Relaxed structures: amorphous Si59La21B15Zr5 oxide

A learned potential made each cell by melting and quenching, and DFT then relaxed it at 0 K.

A cell of the glass, with its volume free (B5La7O64Si21Zr2), relaxed in r2SCAN+rVV10:
99
Lattice="11.3123 0 0 0 11.3123 0 0 0 11.3123" pbc="T T T"
O 5.872 9.624 0.144
O 4.673 6.872 0.225
Zr 4.058 8.79 0.422
O 0.394 4.165 0.51
O 8.281 8.892 0.466
Si 7.285 10.202 0.613
Si 0.696 8.885 0.676
O 0.116 10.49 0.678
B 7.585 7.751 0.837
O 3.133 2.041 0.962
La 7.504 2.379 0.961
Si 10.564 3.164 1.018
O 3.699 10.833 1.043
O 6.094 4.718 1.14
O 0.234 1.817 1.2
O 2.164 8.785 1.35
O 10.926 8.07 1.557
Si 11.277 0.308 1.848
O 5.593 1.708 1.801
O 9.672 0.463 2.14
O 9.489 3.419 2.147
O 7.11 7.655 2.129
O 7.351 10.686 2.205
Si 4.125 2.172 2.274
O 4.644 8.599 2.58
O 4.191 3.745 2.733
Si 5.593 4.589 2.732
Si 10.405 8.112 3.082
Si 8.723 10.829 3.091
O 0.885 11.296 3.081
Si 5.837 7.664 3.154
O 5.376 6.091 3.282
O 3.738 1.164 3.448
O 6.77 3.659 3.372
O 9.482 9.44 3.356
O 9.699 6.763 3.481
La 2.942 10.288 3.464
La 8.897 4.816 4.044
O 0.469 8.345 3.967
O 8.377 0.398 4.395
O 6.354 8.234 4.594
La 5.962 1.352 4.723
O 7.35 5.61 5.333
B 0.631 8.509 5.297
O 4.698 10.625 5.415
O 2.515 5.486 5.596
O 1.685 9.378 5.613
O 2.297 0.495 5.792
O 4.286 2.397 5.782
O 8.645 8.424 6.017
O 1.61 2.96 6.115
O 9.758 3.793 6.077
Si 7.036 8.4 6.057
O 4.894 5.573 6.204
La 9.533 1.316 6.275
Si 2.883 1.925 6.332
O 11.208 7.957 6.275
B 3.632 5.277 6.439
Si 6.455 5.738 6.618
B 5.18 10.235 6.591
Si 1.52 10.663 6.622
O 7.324 1.327 6.745
Si 1.735 4.483 6.673
O 6.517 9.82 6.71
O 0.014 11.088 6.962
O 6.535 7.285 7.135
Si 9.778 7.895 7.079
Si 10.089 4.777 7.342
O 9.508 6.287 7.319
O 0.402 4.976 7.373
O 3.13 4.602 7.569
O 6.966 4.658 7.724
O 2.996 1.656 7.95
O 4.585 10.361 7.866
O 2.181 10.195 8.053
O 9.809 8.867 8.34
O 5.291 2.831 8.423
B 3.453 9.988 8.615
O 9.336 1.248 8.739
O 9.605 3.984 8.676
La 6.834 0.629 8.83
Si 6.384 3.911 9.023
Si 3.915 2.322 9.082
O 0.264 2.421 9.369
Si 9.964 2.59 9.42
La 11.165 10.368 9.386
O 3.562 9.487 9.844
O 7.267 2.878 9.896
O 5.725 5.065 9.926
O 3.149 3.422 9.953
O 4.47 1.111 10.132
O 0.659 8.592 10.428
O 1.947 0.728 10.546
Zr 1.54 2.785 10.857
O 7.708 0.178 11.034
O 9.625 2.727 11.028
Si 3.365 0.649 11.31
Si 5.911 5.893 11.292
O 7.317 6.743 11.256

A cell of the glass, with its volume free (B6La8O65Si21Zr), relaxed in r2SCAN+rVV10:
101
Lattice="11.3016 0 0 0 11.3016 0 0 0 11.3016" pbc="T T T"
O 8.845 1.464 0.007
Si 7.08 6.966 0.127
O 0.382 9.279 0.348
Si 2.789 2.905 0.376
La 8.254 4.147 0.384
O 3.644 1.588 0.533
O 8.585 6.543 0.537
O 3.85 4.218 0.554
O 0.985 5.824 0.797
O 6.325 7.642 1.384
O 1.611 3.236 1.45
O 10.473 11.119 1.489
Si 0.503 10.183 1.723
O 10.467 4.195 1.78
Si 0.781 4.607 1.788
O 1.882 10.974 1.788
O 6.172 4.128 1.94
Si 4.544 4.513 1.987
O 5.97 10.19 2.066
La 8.239 0.254 2.346
La 3.942 0.315 2.522
O 8.59 2.615 2.461
O 4.091 5.959 2.453
Si 6.137 8.694 2.614
O 6.192 1.479 2.916
O 0.384 9.226 3.041
O 4.274 3.322 3.091
Si 9.555 3.71 3.066
Si 5.919 2.994 3.221
O 1.104 4.962 3.353
O 8.591 5.007 3.359
O 4.851 8.191 3.503
O 2.312 7.563 3.632
O 7.441 8.71 3.628
Si 3.804 6.966 3.691
Si 1.506 8.876 4.143
O 9.268 0.22 4.279
O 10.502 3.477 4.34
O 2.677 9.994 4.418
O 6.543 3.744 4.51
Si 7.546 5.024 4.611
Si 0.299 4.638 4.714
O 6.809 6.432 4.669
O 3.823 0.917 4.788
O 3.924 6.084 5.058
Si 7.532 7.877 5.055
O 10.914 5.969 5.292
O 9.094 7.512 5.344
O 0.739 8.729 5.535
Si 3.186 11.025 5.604
Si 9.367 0.653 5.782
O 1.253 3.916 5.78
O 8.398 4.771 5.971
B 10.142 6.905 5.97
O 8.659 2.094 6.062
O 6.733 8.542 6.253
O 10.88 0.693 6.375
O 1.868 0.124 6.553
Si 3.668 6.176 6.649
O 8.493 10.907 6.714
O 4.126 10.407 6.784
Si 8.377 3.444 6.872
B 0.547 11.21 6.915
O 2.763 7.486 6.98
Si 1.624 3.962 7.331
O 10.52 7.244 7.259
O 2.999 4.843 7.378
O 6.885 3.373 7.525
O 5.028 6.269 7.519
Zr 0.875 8.301 7.458
La 5.192 8.583 7.904
O 0.291 10.262 7.891
O 6.342 0.777 8.021
O 1.777 2.505 8.009
O 9.438 3.589 8.049
Si 7.712 11.178 8.057
O 0.509 4.77 8.211
Si 6.227 2.338 8.551
La 3.393 0.51 8.715
O 7.267 9.827 8.825
O 4.731 2.665 8.916
O 8.685 0.707 9.091
Si 10.61 4.042 9.057
O 3.227 9.545 9.338
O 1.419 7.934 9.436
B 1.323 2.334 9.455
La 4.356 5.117 9.602
B 2.779 8.266 9.631
O 11.222 2.656 9.656
B 7.962 8.982 9.736
O 1.49 0.949 9.808
O 3.706 7.287 9.849
O 7.182 2.401 9.926
B 8.234 1.513 10.146
O 7.063 8.014 10.149
O 9.224 9.158 10.103
O 2.245 3.248 10.184
O 9.97 4.959 10.19
La 10.784 11.182 10.401
O 6.359 5.602 10.881
La 10.85 7.198 11.011

A cell of the glass, with its volume free (B5La7O64Si21Zr2), relaxed in r2SCAN+rVV10:
99
Lattice="11.2746 0 0 0 11.2746 0 0 0 11.2746" pbc="T T T"
O 2.16 1.643 0.082
O 4.808 2.257 0.168
O 6.643 0.75 0.263
B 4.995 8.013 0.253
Si 0.688 1.284 0.5
La 8.622 1.971 0.451
Si 11.066 4.266 0.487
O 4.931 9.237 0.532
O 7.906 8.663 0.558
O 11.099 2.658 0.676
O 7.941 5.997 0.689
La 5.299 4.578 0.838
Si 10.78 7.795 0.808
O 10.837 9.386 0.763
B 5.575 1.355 0.867
O 2.81 5.326 1.048
O 1.004 7.28 1.086
O 8.984 11.185 1.397
Si 8.064 7.422 1.513
O 0.398 0.358 1.791
La 6.711 10.172 1.799
Si 10.414 10.584 1.795
O 7.138 3.467 1.86
O 10.849 5.025 1.859
Si 2.132 6.513 1.978
O 9.692 7.418 2.05
O 5.326 1.044 2.171
O 3.257 7.51 2.567
O 9.29 2.401 2.656
O 7.023 7.533 2.723
Si 8.201 3.439 3.112
O 4.986 4.586 3.32
O 10.267 10.033 3.305
O 1.444 5.975 3.356
O 8.652 4.944 3.587
Zr 10.57 6.085 3.664
O 5.672 10.237 4.065
La 5.033 1.459 4.359
O 0.288 8.019 4.402
O 3.036 0.594 4.468
La 6.801 6.2 4.545
O 7.415 2.878 4.56
B 4.454 4.616 4.582
La 2.671 7.583 4.701
Si 10.97 9.515 4.65
O 9.021 7.166 4.916
O 0.914 10.46 5.123
O 4.275 5.866 5.214
O 11.083 5.164 5.308
O 4.401 3.531 5.425
Si 5.83 9.697 5.544
Si 1.957 0.344 5.593
O 7.197 8.822 5.685
O 9.82 9.547 5.805
Si 8.053 2.638 6.044
Si 8.751 8.357 5.983
O 1.27 1.748 6.077
O 4.64 8.659 6.105
O 9.503 3.278 6.212
O 8.201 1.07 6.448
O 5.701 11.017 6.513
Si 10.557 4.447 6.629
O 7.126 5.813 6.872
O 2.663 11.028 6.939
O 6.918 3.145 7.147
O 0.576 3.881 7.418
Si 1.466 2.537 7.487
O 8.753 7.823 7.508
La 4.798 4.651 7.635
O 9.742 5.42 7.611
Si 8.365 6.267 7.801
Si 4.35 8.348 7.766
Si 8.381 0.724 8.036
O 2.978 2.809 8.022
O 4.556 6.823 8.07
O 2.79 8.737 8.055
Si 5.775 10.958 8.186
O 9.859 0.272 8.321
Si 2.326 10.278 8.347
O 5.225 9.47 8.549
O 7.371 10.851 8.494
B 7.055 2.994 8.569
O 0.722 10.21 8.622
O 0.846 1.604 8.665
O 5.164 1.028 8.78
O 8.064 2.088 8.946
Si 11.26 0.296 9.067
O 6.287 3.728 9.361
O 8.059 6.079 9.383
O 2.975 11.126 9.534
Zr 3.539 1.797 9.858
O 3.413 4.146 10.371
O 11.011 0.524 10.643
Si 8.963 5.895 10.684
O 9.697 4.428 10.812
O 1.081 4.634 10.841
O 10.152 7.012 10.803
B 2.425 4.685 11.112
O 5.092 6.782 11.272

A cell of the glass, with its volume free (B5La7O62Si20Zr2), relaxed in r2SCAN+rVV10:
96
Lattice="11.1741 0 0 0 11.1741 0 0 0 11.1741" pbc="T T T"
O 2.303 1.695 0.108
O 10.861 3.474 0.055
Zr 10.112 5.317 0.124
Si 1.5 7.149 0.107
O 1.729 10.437 0.102
B 10.489 2.221 0.431
O 3.795 3.809 0.42
O 9.963 9.222 0.756
O 6.858 1.29 0.94
O 4.209 6.466 0.868
Si 6.94 5.055 1.196
O 8.572 4.795 1.264
O 3.728 9.316 1.365
O 9.686 1.986 1.485
O 1.399 7.401 1.741
O 6.195 3.759 1.832
Zr 5.439 7.934 1.807
O 11.099 5.533 2.047
O 6.622 6.371 2.061
La 9.355 10.905 2.071
Si 6.313 2.2 2.211
B 1.053 6.167 2.402
O 6.911 9.31 2.495
O 4.835 1.633 2.664
O 7.449 2.029 3.314
O 1.977 5.77 3.31
La 2.128 9.368 3.349
O 2.953 3.332 3.443
La 9.57 3.609 3.365
O 0.173 10.782 3.508
O 2.38 0.828 3.646
O 4.464 8.302 3.694
B 7.076 9.988 3.652
Si 3.638 1.889 3.752
O 0.075 2.263 3.972
O 8.204 10.591 4.084
Si 0.794 0.896 4.324
Si 2.623 4.659 4.272
O 5.958 10.296 4.473
O 8.508 5.196 4.781
O 4.047 5.215 4.863
Si 4.779 9.28 4.946
O 1.672 8.097 5.128
O 4.28 1.812 5.227
O 3.501 10.138 5.384
La 6.854 1.202 5.459
O 1.615 4.393 5.515
O 8.622 2.724 5.604
O 6.301 3.896 5.658
Si 7.945 4.172 5.833
O 0.948 0.621 5.942
Si 4.998 4.74 6.07
B 1.867 7.396 6.224
O 5.397 8.526 6.246
O 0.863 6.602 6.76
Si 0.91 4.999 6.852
O 5.5 6.055 6.917
O 3.094 7.312 6.938
La 3.146 0.696 7.013
O 10.62 4.408 7.043
O 4.134 3.905 7.147
Si 4.663 7.446 7.176
O 8.022 0.239 7.414
O 8.085 4.453 7.468
O 5.457 0.616 7.556
La 10.344 0.243 7.961
O 1.782 4.531 8.14
Si 9.537 3.897 8.151
Si 6.752 0.136 8.396
O 9.725 2.368 8.486
Si 3.304 4.188 8.498
O 5.054 7.758 8.721
O 1.455 0.501 8.926
O 6.591 9.766 8.892
La 7.294 6.269 9.137
O 3.363 2.723 9.187
O 10.077 9.387 9.247
O 9.47 4.93 9.412
O 3.967 5.288 9.488
Si 5.433 9.021 9.711
O 6.997 0.967 9.789
O 4.126 9.987 9.942
Si 1.312 0.652 10.525
O 8.794 7.24 10.528
O 2.466 8.138 10.497
Si 9.921 8.443 10.534
O 0.001 7.213 10.671
O 4.917 1.506 10.826
Si 3.623 2.437 10.781
O 6.559 5.133 10.8
O 10.962 1.053 10.928
B 6.259 1.262 10.886
O 6 8.383 11.045
Si 3.601 5.346 11.115
O 1.95 5.608 11.084
Si 3.056 9.529 11.103

A cell of the glass, with its volume free (B5La7O62Si20Zr2), relaxed in r2SCAN+rVV10:
96
Lattice="11.0276 0 0 0 11.0276 0 0 0 11.0276" pbc="T T T"
Si 7.009 3.898 0.036
O 5.465 4.593 0.233
O 2.374 9.975 0.225
La 6.514 10.724 0.215
O 10.193 3.364 0.376
O 1.231 6.813 0.878
O 7.314 8.272 0.944
O 4.824 9.362 1.047
O 10.892 0.283 1.253
O 7.93 4.273 1.344
O 4.942 1.184 1.386
La 5.389 7.05 1.361
Si 3.319 9.611 1.515
O 9.587 9.195 1.697
Si 9.431 3.761 1.762
O 2.72 2.278 2.07
O 3.024 8.126 2.179
Si 8.362 8.239 2.152
Si 2.019 6.835 2.279
Si 10.415 10.325 2.457
Si 3.844 1.217 2.567
O 9.186 2.381 2.589
O 2.796 5.478 2.556
O 10.449 4.634 2.683
O 9.055 6.873 2.655
O 3.202 10.738 2.679
O 6.339 6.525 3.282
O 0.601 9.729 3.338
O 9.393 0.003 3.5
La 1.58 3.685 3.453
O 0.971 7.166 3.469
O 7.573 8.84 3.49
Si 9.411 1.546 3.939
O 4.391 1.722 4.021
Zr 9.733 6.032 4.3
Si 6.888 7.602 4.334
Si 0.803 8.507 4.404
O 10.919 1.847 4.549
O 8.623 4.453 4.713
O 6.227 3.416 4.885
O 3.707 4.088 5.011
O 8.298 1.841 5.056
Si 4.764 2.819 5.145
O 5.56 8.168 5.136
O 0.402 5.08 5.183
O 10.503 7.972 5.186
B 0.61 0.999 5.434
Si 7.744 3.336 5.446
O 8.003 7.061 5.423
O 2.011 8.877 5.402
O 1.939 1.312 5.593
B 3.733 5.367 5.561
O 2.538 5.978 5.717
O 4.875 6.02 5.921
B 1.323 5.437 6.108
B 5.127 7.383 6.143
O 0.157 10.91 6.066
Zr 2.288 10.502 6.544
O 4.601 2.317 6.648
O 4.232 10.804 6.814
O 6.957 9.741 6.853
O 7.809 3.529 7.043
La 9.356 8.783 7.045
B 7.427 10.97 7.284
O 1.149 5.246 7.433
O 5.221 7.778 7.447
O 8.735 0.089 7.548
Si 4.887 1.028 7.598
O 6.557 0.967 7.596
O 9.657 6.099 7.748
La 7.132 5.675 7.928
Si 6.323 8.815 8.131
Si 10.849 5.252 8.382
O 7.67 7.935 8.383
O 1.983 10.257 8.493
O 4.881 4.471 8.697
O 10.525 3.673 8.822
La 8.428 2.154 8.88
O 4.385 1.244 9.091
O 5.878 9.788 9.28
O 1.923 7.94 9.628
O 7.769 4.452 9.748
O 0.442 5.802 9.775
O 10.845 1.406 9.861
Si 4.724 5.485 9.885
O 5.629 6.781 9.936
Si 1.623 9.516 9.87
O 0.016 9.8 10.089
Si 0.183 2.979 10.194
O 1.708 3.228 10.418
O 3.185 5.762 10.438
Si 1.722 6.53 10.398
O 8.749 0.152 10.555
Si 10.334 0.099 10.737
O 6.815 2.318 10.742
La 3.868 2.621 10.729

A cell of the glass, with its volume free (B6La8O65Si21Zr), relaxed in r2SCAN+rVV10:
101
Lattice="11.1717 0 0 0 11.1717 0 0 0 11.1717" pbc="T T T"
O 6.38 1.444 0.131
O 2.012 10.318 0.081
O 8.84 0.267 0.231
O 6.852 9.954 0.297
O 10.597 6.828 0.457
O 10.021 4.367 0.61
O 1.498 5.048 0.614
Si 2.234 0.669 0.653
O 0.891 1.488 0.743
Si 7.282 0.261 0.752
Si 0.024 5.414 1.081
B 10.73 8.15 1.056
O 6.511 3.763 1.345
O 4.121 6.454 1.439
O 9.275 8.524 1.504
O 0.492 8.473 2.036
La 2.735 8.673 2.02
O 2.916 0.26 2.108
O 7.345 0.44 2.4
O 11.078 5.688 2.674
Si 4.088 6.144 2.979
Si 8.775 8.68 3.035
B 8.557 0.358 3.145
O 7.227 8.325 3.213
La 6.332 2.791 3.41
O 2.551 6.48 3.426
O 9.165 1.486 3.48
O 4.306 4.629 3.516
O 9.058 10.245 3.496
Si 2.881 0.828 3.662
O 4.858 7.411 3.69
O 3.665 2.28 3.776
Si 10.549 6.288 4.038
O 9.658 7.68 3.969
O 1.351 0.881 4.118
O 1.59 3.875 4.167
Si 3.143 3.735 4.34
Si 6.12 8.136 4.392
O 2.087 8.727 4.42
O 3.914 11.005 4.385
O 7.168 4.443 4.575
O 9.722 5.031 4.632
La 10.872 2.661 4.7
Si 2.056 7.182 4.823
O 5.838 9.565 5.045
La 0.177 10.058 5.012
O 6.119 1.17 5.143
O 0.558 6.631 5.081
Si 5.216 11.032 5.395
O 6.614 7.078 5.505
Si 8.394 4.658 5.564
O 3.561 4.011 5.903
O 3.019 6.652 6.022
O 10.401 0.792 6.203
O 8.907 3.292 6.237
B 7.73 7.134 6.296
O 1.711 10.551 6.543
O 8.379 5.959 6.58
O 8.209 8.327 6.721
O 10.881 8.619 6.776
Si 3.237 5.28 6.863
O 4.605 11.038 6.897
O 7.307 10.888 7.125
O 0.659 2.652 7.257
O 6.287 4.054 7.423
La 7.35 1.978 7.49
Si 10.776 1.374 7.649
O 1.863 5.036 7.714
B 10.616 7.824 7.702
Si 7.656 9.486 7.746
B 4.164 0.422 8.023
B 5.803 5.132 7.991
O 4.415 5.483 7.966
Si 1.671 10.594 8.099
Si 1.223 3.699 8.406
O 6.389 8.746 8.484
O 4.764 1.55 8.609
O 9.524 1.795 8.561
O 10.379 6.991 8.62
O 0.515 0.462 8.668
O 6.605 6.025 8.72
O 3.078 11.154 8.706
O 8.849 9.689 8.845
O 1.37 9.204 8.892
O 2.579 3.104 9.181
O -0.001 4.013 9.367
Si 6.292 7.479 9.509
Si 3.886 2.334 9.782
La 9.057 5.476 9.808
O 7.69 3.398 10.082
O 4.903 7.401 10.226
O 4.951 3.449 10.359
O 7.717 7.512 10.376
La 3.278 5.832 10.548
Si 1.255 9.072 10.481
Zr 8.668 9.33 10.744
La 10.216 2.212 10.838
O 3.426 1.416 11.019
O 2.07 7.817 11.032
O 10.849 9.085 10.983
Si 6.449 3.096 11.078
